Relaxed point defects in IrOsTeS2Sb (P21)

Each is one defect in a periodic cell, named by the atoms that it adds and removes. Nearby atoms may have rearranged, and its site needn't be the most stable one. Unless it was free, the lattice is the bulk crystal's, which may come from another functional.

One Te vacancy (Ir12Os12S24Sb12Te11), relaxed in r2SCAN+rVV10:
71
Lattice="6.1427 -6.0455 6.0356 6.1427 6.0455 6.0356 -24.2816 0 -6.0084" pbc="T T T"
Os -21.274 -0.171 -4.357
Sb -18.953 0.77 -3.75
Sb -17.398 -2.243 -2.245
S -15.857 0.758 -2.22
Ir -18.061 0.12 -1.416
Ir -12.024 0.108 -1.413
S -18.82 -3.677 -0.769
S -18.875 2.361 -0.801
S -12.824 2.35 -0.806
Te -14.383 -0.734 -0.75
Te -8.34 -0.724 -0.747
Te -9.799 -3.75 0.788
S -5.326 -0.675 0.828
S 0.761 -0.59 0.823
Te -15.849 2.284 0.782
Te -9.807 2.283 0.773
S -11.375 -0.678 0.852
Ir -12.158 -2.926 1.45
Ir -6.115 -2.914 1.448
Ir -12.169 3.134 1.455
Ir -6.127 3.13 1.458
Os -15.19 -0.064 1.607
Os -9.125 -0.068 1.622
Os -3.085 -0.068 1.594
S -14.478 -2.414 2.129
S -2.277 -2.275 2.243
Sb -6.76 -5.277 2.276
S -8.326 -2.275 2.258
Sb -12.833 0.758 2.282
Sb -6.77 0.767 2.28
Sb -0.739 0.8 2.265
S -14.351 3.803 2.254
S -8.355 3.792 2.28
S -2.298 3.764 2.295
S -3.662 -5.299 3.807
Sb -5.229 -2.258 3.791
Sb -11.295 -2.242 3.787
Sb 0.817 -2.242 3.774
S -3.672 0.74 3.801
S 2.366 0.749 3.796
S -9.713 0.773 3.845
Sb -5.245 3.786 3.803
Sb 0.805 3.803 3.765
Os -8.854 2.996 4.342
Os -8.925 -3.081 4.446
Os -2.869 -3.089 4.442
Os 3.181 -3.065 4.418
Os 3.153 2.936 4.427
Os -2.862 2.962 4.434
Ir 0.17 -5.93 4.607
Ir -11.922 0.128 4.633
Ir -5.879 0.102 4.621
Ir 0.16 0.117 4.609
S -0.626 -3.687 5.225
S -0.631 2.353 5.234
Te 3.848 5.302 5.246
Te -8.239 -0.737 5.308
Te -2.199 -0.735 5.282
Te 3.861 -0.726 5.27
S -6.69 2.328 5.257
Te 2.379 -3.766 6.785
S 6.871 -0.684 6.842
Te 2.389 2.291 6.794
S -5.217 -0.676 6.877
S 0.826 -0.677 6.867
Ir 5.92 -2.834 7.501
Ir 6.071 3.145 7.47
Os 3.086 -0.081 7.648
Os -2.977 -0.073 7.656
Sb 5.442 0.777 8.293
S 8.525 0.746 9.809
